Relaxed structures from a DFT study of CO adsorbed on fluorinated anatase TiO2(101), with 5.2 terminal F and 5.2 bridging F per nm²

They can include metastable forms and reference structures, such as a clean host or a free molecule. Learned potentials proposed many of the starting structures, and made any amorphous part.

A slab (CF24O85Ti48), relaxed in r2SCAN+rVV10 with the first 42 atoms held:
158
Lattice="11.3252 0 0 0 10.2475 0 0 0 32" pbc="T T F"
F 3.767 3.546 5.002
F 7.538 3.544 5.002
F 11.314 3.545 5
F 1.879 8.669 5.002
F 5.65 8.667 5.001
F 9.429 8.669 5.001
F 3.764 1.224 6.089
F 7.542 1.224 6.09
F 11.317 1.224 6.089
F 1.877 6.347 6.089
F 5.652 6.347 6.089
F 9.429 6.348 6.089
Ti 3.766 3.128 6.697
Ti 7.542 3.128 6.697
Ti 11.317 3.127 6.695
Ti 1.878 8.25 6.697
Ti 5.652 8.25 6.696
Ti 9.428 8.251 6.696
O 1.878 3.411 6.979
O 5.653 3.412 6.982
O 9.428 3.411 6.98
O 3.765 8.535 6.982
O 7.541 8.535 6.98
O 11.316 8.536 6.98
O 3.765 4.921 7.495
O 7.541 4.921 7.494
O 11.316 4.92 7.494
O 1.878 10.044 7.495
O 5.653 10.044 7.493
O 9.428 10.045 7.494
Ti 3.766 0.142 7.724
Ti 7.541 0.141 7.724
Ti 11.317 0.142 7.724
Ti 1.879 5.265 7.725
Ti 5.654 5.265 7.725
Ti 9.43 5.266 7.725
O 3.767 1.957 8.402
O 7.542 1.957 8.403
O 11.316 1.958 8.403
O 1.879 7.081 8.402
O 5.655 7.081 8.403
O 9.43 7.081 8.403
O 1.878 4.925 9.568
O 5.653 4.925 9.568
O 9.429 4.925 9.568
O 3.766 10.049 9.567
O 7.54 10.048 9.567
O 11.316 10.049 9.567
Ti 3.766 1.676 10.264
Ti 7.541 1.676 10.264
Ti 11.316 1.676 10.264
Ti 1.878 6.8 10.265
Ti 5.654 6.8 10.265
Ti 9.429 6.8 10.265
O 1.879 2.019 10.467
O 5.653 2.019 10.468
O 9.429 2.019 10.469
O 3.766 7.143 10.468
O 7.541 7.142 10.468
O 11.316 7.143 10.469
O 3.766 3.509 11.025
O 7.541 3.509 11.025
O 11.316 3.509 11.025
O 1.879 8.632 11.025
O 5.654 8.632 11.024
O 9.429 8.633 11.024
Ti 1.878 3.854 11.222
Ti 5.653 3.855 11.222
Ti 9.429 3.855 11.222
Ti 3.766 8.979 11.221
Ti 7.541 8.979 11.22
Ti 11.316 8.979 11.222
O 3.765 0.589 11.907
O 7.541 0.589 11.906
O 11.317 0.589 11.907
O 1.879 5.712 11.907
O 5.653 5.713 11.907
O 9.429 5.713 11.907
O 1.878 3.554 13.096
O 5.653 3.555 13.095
O 9.429 3.555 13.095
O 3.767 8.679 13.095
O 7.541 8.678 13.093
O 11.315 8.68 13.095
Ti 3.766 0.286 13.774
Ti 7.541 0.287 13.774
Ti 11.316 0.286 13.774
Ti 1.878 5.409 13.775
Ti 5.653 5.41 13.775
Ti 9.429 5.41 13.775
O 1.878 0.635 13.977
O 5.653 0.634 13.976
O 9.429 0.634 13.976
O 3.766 5.757 13.977
O 7.541 5.759 13.976
O 11.316 5.756 13.977
O 3.765 2.122 14.539
O 7.541 2.121 14.537
O 11.316 2.122 14.539
O 1.879 7.246 14.53
O 5.652 7.245 14.54
O 9.43 7.245 14.539
Ti 1.878 2.46 14.75
Ti 5.653 2.459 14.748
Ti 9.429 2.459 14.749
Ti 3.764 7.582 14.748
Ti 7.541 7.584 14.746
Ti 11.317 7.582 14.75
O 1.879 4.347 15.432
O 5.654 4.347 15.429
O 9.428 4.347 15.429
O 3.762 9.47 15.43
O 7.541 9.471 15.426
O 11.319 9.47 15.431
O 1.877 2.191 16.613
O 5.653 2.191 16.608
O 9.429 2.191 16.609
O 0.003 7.311 16.608
O 3.753 7.312 16.609
O 7.541 7.317 16.607
Ti 1.877 4.032 17.264
Ti 5.654 4.036 17.261
Ti 9.43 4.036 17.261
Ti 3.766 9.157 17.26
Ti 7.541 9.16 17.258
Ti 11.315 9.153 17.261
O 3.764 4.368 17.514
O 7.541 4.364 17.513
O 11.317 4.368 17.512
O 1.877 9.476 17.531
O 5.655 9.497 17.499
O 9.427 9.497 17.501
O 3.763 0.753 18.027
O 7.541 0.757 18.035
O 11.319 0.752 18.031
O 5.655 5.88 18.022
O 9.428 5.88 18.024
O 1.878 5.878 18.052
Ti 1.877 1.031 18.329
Ti 5.653 1.036 18.323
Ti 9.429 1.036 18.323
Ti 3.767 6.158 18.329
Ti 7.542 6.16 18.322
Ti 11.317 6.158 18.341
F 1.878 2.936 18.91
F 5.651 2.939 18.907
F 9.432 2.939 18.907
F 3.821 8.063 18.905
F 7.54 8.066 18.904
F 11.258 8.056 18.905
F 1.884 0.614 20.027
F 5.643 0.607 20.015
F 9.434 0.61 20.017
F 3.792 5.731 20.024
F 7.54 5.742 20.017
F 11.286 5.705 20.026
C 2.006 7.963 21.273
O 2.441 8.309 22.252

A slab (CF24O85Ti48), relaxed in r2SCAN+rVV10 with the first 42 atoms held:
158
Lattice="11.3252 0 0 0 10.2475 0 0 0 32" pbc="T T F"
F 3.767 3.546 5.002
F 7.538 3.544 5.002
F 11.314 3.545 5
F 1.879 8.669 5.002
F 5.65 8.667 5.001
F 9.429 8.669 5.001
F 3.764 1.224 6.089
F 7.542 1.224 6.09
F 11.317 1.224 6.089
F 1.877 6.347 6.089
F 5.652 6.347 6.089
F 9.429 6.348 6.089
Ti 3.766 3.128 6.697
Ti 7.542 3.128 6.697
Ti 11.317 3.127 6.695
Ti 1.878 8.25 6.697
Ti 5.652 8.25 6.696
Ti 9.428 8.251 6.696
O 1.878 3.411 6.979
O 5.653 3.412 6.982
O 9.428 3.411 6.98
O 3.765 8.535 6.982
O 7.541 8.535 6.98
O 11.316 8.536 6.98
O 3.765 4.921 7.495
O 7.541 4.921 7.494
O 11.316 4.92 7.494
O 1.878 10.044 7.495
O 5.653 10.044 7.493
O 9.428 10.045 7.494
Ti 3.766 0.142 7.724
Ti 7.541 0.141 7.724
Ti 11.317 0.142 7.724
Ti 1.879 5.265 7.725
Ti 5.654 5.265 7.725
Ti 9.43 5.266 7.725
O 3.767 1.957 8.402
O 7.542 1.957 8.403
O 11.316 1.958 8.403
O 1.879 7.081 8.402
O 5.655 7.081 8.403
O 9.43 7.081 8.403
O 1.878 4.925 9.568
O 5.653 4.925 9.568
O 9.429 4.925 9.567
O 3.767 10.049 9.567
O 7.54 10.048 9.567
O 11.316 10.049 9.567
Ti 3.767 1.676 10.265
Ti 7.541 1.676 10.264
Ti 11.317 1.676 10.264
Ti 1.879 6.8 10.265
Ti 5.654 6.8 10.265
Ti 9.429 6.8 10.265
O 1.879 2.019 10.468
O 5.654 2.019 10.468
O 9.429 2.019 10.469
O 3.766 7.143 10.467
O 7.542 7.143 10.468
O 11.317 7.143 10.468
O 3.766 3.509 11.025
O 7.541 3.509 11.024
O 11.317 3.509 11.024
O 1.879 8.633 11.025
O 5.654 8.632 11.025
O 9.429 8.633 11.025
Ti 1.879 3.855 11.222
Ti 5.654 3.855 11.222
Ti 9.429 3.854 11.221
Ti 3.767 8.979 11.222
Ti 7.542 8.979 11.221
Ti 11.317 8.979 11.221
O 3.767 0.588 11.907
O 7.541 0.589 11.907
O 11.317 0.589 11.907
O 1.879 5.713 11.907
O 5.654 5.713 11.907
O 9.429 5.712 11.906
O 1.878 3.556 13.095
O 5.655 3.556 13.095
O 9.429 3.555 13.093
O 3.766 8.678 13.095
O 7.542 8.679 13.095
O 11.317 8.679 13.094
Ti 3.766 0.285 13.775
Ti 7.541 0.287 13.774
Ti 11.317 0.287 13.774
Ti 1.879 5.41 13.775
Ti 5.654 5.41 13.775
Ti 9.429 5.411 13.774
O 1.879 0.633 13.977
O 5.654 0.633 13.977
O 9.429 0.636 13.975
O 3.767 5.759 13.977
O 7.541 5.758 13.977
O 11.317 5.758 13.977
O 3.767 2.122 14.531
O 7.541 2.122 14.54
O 11.318 2.122 14.54
O 1.879 7.245 14.539
O 5.654 7.246 14.538
O 9.429 7.245 14.537
Ti 1.88 2.459 14.75
Ti 5.652 2.458 14.749
Ti 9.429 2.46 14.746
Ti 3.767 7.584 14.749
Ti 7.541 7.583 14.748
Ti 11.317 7.583 14.748
O 1.883 4.346 15.431
O 5.65 4.346 15.431
O 9.429 4.347 15.426
O 3.767 9.47 15.432
O 7.542 9.471 15.429
O 11.316 9.471 15.429
O 1.892 2.188 16.609
O 5.642 2.189 16.609
O 9.429 2.193 16.608
O 3.767 7.314 16.612
O 7.541 7.315 16.609
O 11.317 7.315 16.608
Ti 1.878 4.031 17.262
Ti 5.654 4.03 17.261
Ti 9.428 4.037 17.258
Ti 3.767 9.156 17.264
Ti 7.541 9.16 17.261
Ti 11.317 9.16 17.261
O 3.767 4.352 17.533
O 7.543 4.374 17.5
O 11.315 4.374 17.499
O 1.881 9.492 17.513
O 5.653 9.492 17.513
O 9.429 9.489 17.512
O 3.767 0.755 18.049
O 7.542 0.756 18.025
O 11.316 0.756 18.024
O 1.882 5.877 18.028
O 5.651 5.876 18.032
O 9.429 5.881 18.033
Ti 1.879 1.034 18.334
Ti 5.653 1.035 18.336
Ti 9.429 1.037 18.322
Ti 3.766 6.155 18.33
Ti 7.541 6.16 18.323
Ti 11.316 6.16 18.322
F 1.818 2.936 18.904
F 5.715 2.935 18.905
F 9.429 2.943 18.904
F 3.768 8.06 18.91
F 7.539 8.063 18.907
F 11.319 8.063 18.906
F 1.858 0.597 20.025
F 5.675 0.594 20.026
F 9.429 0.618 20.017
F 3.763 5.743 20.029
F 7.538 5.733 20.016
F 11.323 5.732 20.015
C 3.775 2.833 21.291
O 3.766 3.087 22.387

A slab (CF24O85Ti48), relaxed in r2SCAN+rVV10 with the first 42 atoms held:
158
Lattice="11.3252 0 0 0 10.2475 0 0 0 32" pbc="T T F"
F 3.767 3.546 5.002
F 7.538 3.544 5.002
F 11.314 3.545 5
F 1.879 8.669 5.002
F 5.65 8.667 5.001
F 9.429 8.669 5.001
F 3.764 1.224 6.089
F 7.542 1.224 6.09
F 11.317 1.224 6.089
F 1.877 6.347 6.089
F 5.652 6.347 6.089
F 9.429 6.348 6.089
Ti 3.766 3.128 6.697
Ti 7.542 3.128 6.697
Ti 11.317 3.127 6.695
Ti 1.878 8.25 6.697
Ti 5.652 8.25 6.696
Ti 9.428 8.251 6.696
O 1.878 3.411 6.979
O 5.653 3.412 6.982
O 9.428 3.411 6.98
O 3.765 8.535 6.982
O 7.541 8.535 6.98
O 11.316 8.536 6.98
O 3.765 4.921 7.495
O 7.541 4.921 7.494
O 11.316 4.92 7.494
O 1.878 10.044 7.495
O 5.653 10.044 7.493
O 9.428 10.045 7.494
Ti 3.766 0.142 7.724
Ti 7.541 0.141 7.724
Ti 11.317 0.142 7.724
Ti 1.879 5.265 7.725
Ti 5.654 5.265 7.725
Ti 9.43 5.266 7.725
O 3.767 1.957 8.402
O 7.542 1.957 8.403
O 11.316 1.958 8.403
O 1.879 7.081 8.402
O 5.655 7.081 8.403
O 9.43 7.081 8.403
O 1.878 4.925 9.568
O 5.654 4.925 9.567
O 9.429 4.925 9.568
O 3.766 10.049 9.567
O 7.541 10.048 9.567
O 11.316 10.049 9.567
Ti 3.767 1.676 10.265
Ti 7.542 1.676 10.264
Ti 11.317 1.676 10.264
Ti 1.879 6.8 10.265
Ti 5.654 6.8 10.265
Ti 9.43 6.8 10.265
O 1.879 2.019 10.468
O 5.654 2.019 10.468
O 9.429 2.019 10.469
O 3.767 7.143 10.468
O 7.542 7.143 10.468
O 11.317 7.143 10.468
O 3.766 3.509 11.024
O 7.542 3.509 11.024
O 11.317 3.509 11.026
O 1.879 8.633 11.024
O 5.654 8.633 11.025
O 9.429 8.632 11.025
Ti 1.879 3.855 11.222
Ti 5.654 3.854 11.221
Ti 9.43 3.855 11.222
Ti 3.767 8.979 11.221
Ti 7.542 8.979 11.221
Ti 11.317 8.979 11.222
O 3.767 0.589 11.906
O 7.542 0.589 11.906
O 11.317 0.588 11.907
O 1.879 5.713 11.907
O 5.654 5.712 11.906
O 9.43 5.713 11.907
O 1.88 3.555 13.095
O 5.654 3.555 13.093
O 9.429 3.556 13.095
O 3.766 8.679 13.094
O 7.542 8.679 13.094
O 11.317 8.678 13.095
Ti 3.767 0.287 13.774
Ti 7.542 0.286 13.774
Ti 11.317 0.285 13.774
Ti 1.879 5.41 13.775
Ti 5.655 5.411 13.774
Ti 9.43 5.41 13.775
O 1.879 0.633 13.977
O 5.654 0.636 13.975
O 9.43 0.633 13.977
O 3.766 5.758 13.976
O 7.543 5.758 13.976
O 11.317 5.759 13.977
O 3.766 2.122 14.54
O 7.543 2.122 14.539
O 11.317 2.122 14.531
O 1.879 7.245 14.539
O 5.655 7.245 14.537
O 9.43 7.246 14.539
Ti 1.878 2.458 14.748
Ti 5.655 2.46 14.747
Ti 9.431 2.458 14.749
Ti 3.767 7.583 14.747
Ti 7.543 7.583 14.748
Ti 11.317 7.584 14.752
O 1.875 4.346 15.431
O 5.655 4.347 15.426
O 9.434 4.346 15.432
O 3.768 9.471 15.429
O 7.54 9.47 15.428
O 11.318 9.47 15.432
O 1.867 2.188 16.609
O 5.656 2.193 16.607
O 9.442 2.188 16.609
O 3.767 7.315 16.608
O 7.543 7.315 16.608
O 11.317 7.314 16.613
Ti 1.88 4.032 17.262
Ti 5.655 4.037 17.258
Ti 9.429 4.03 17.262
Ti 3.766 9.159 17.259
Ti 7.542 9.16 17.26
Ti 11.315 9.157 17.264
O 3.769 4.373 17.5
O 7.541 4.372 17.502
O 11.317 4.352 17.534
O 1.878 9.493 17.512
O 5.655 9.489 17.513
O 9.43 9.493 17.509
O 3.768 0.756 18.023
O 7.542 0.756 18.024
O 1.877 5.877 18.029
O 5.655 5.881 18.032
O 9.432 5.876 18.032
O 11.316 0.754 18.052
Ti 1.878 1.035 18.33
Ti 5.652 1.036 18.322
Ti 9.427 1.035 18.337
Ti 3.766 6.16 18.322
Ti 7.542 6.16 18.323
Ti 11.316 6.155 18.331
F 1.939 2.936 18.904
F 5.652 2.942 18.904
F 9.374 2.931 18.907
F 3.763 8.063 18.906
F 7.546 8.063 18.906
F 11.316 8.063 18.909
F 1.906 0.599 20.023
F 5.655 0.616 20.017
F 9.402 0.582 20.024
F 3.763 5.731 20.015
F 7.545 5.735 20.017
F 11.32 5.75 20.03
C 0.049 2.66 21.321
O 0.165 2.639 22.44
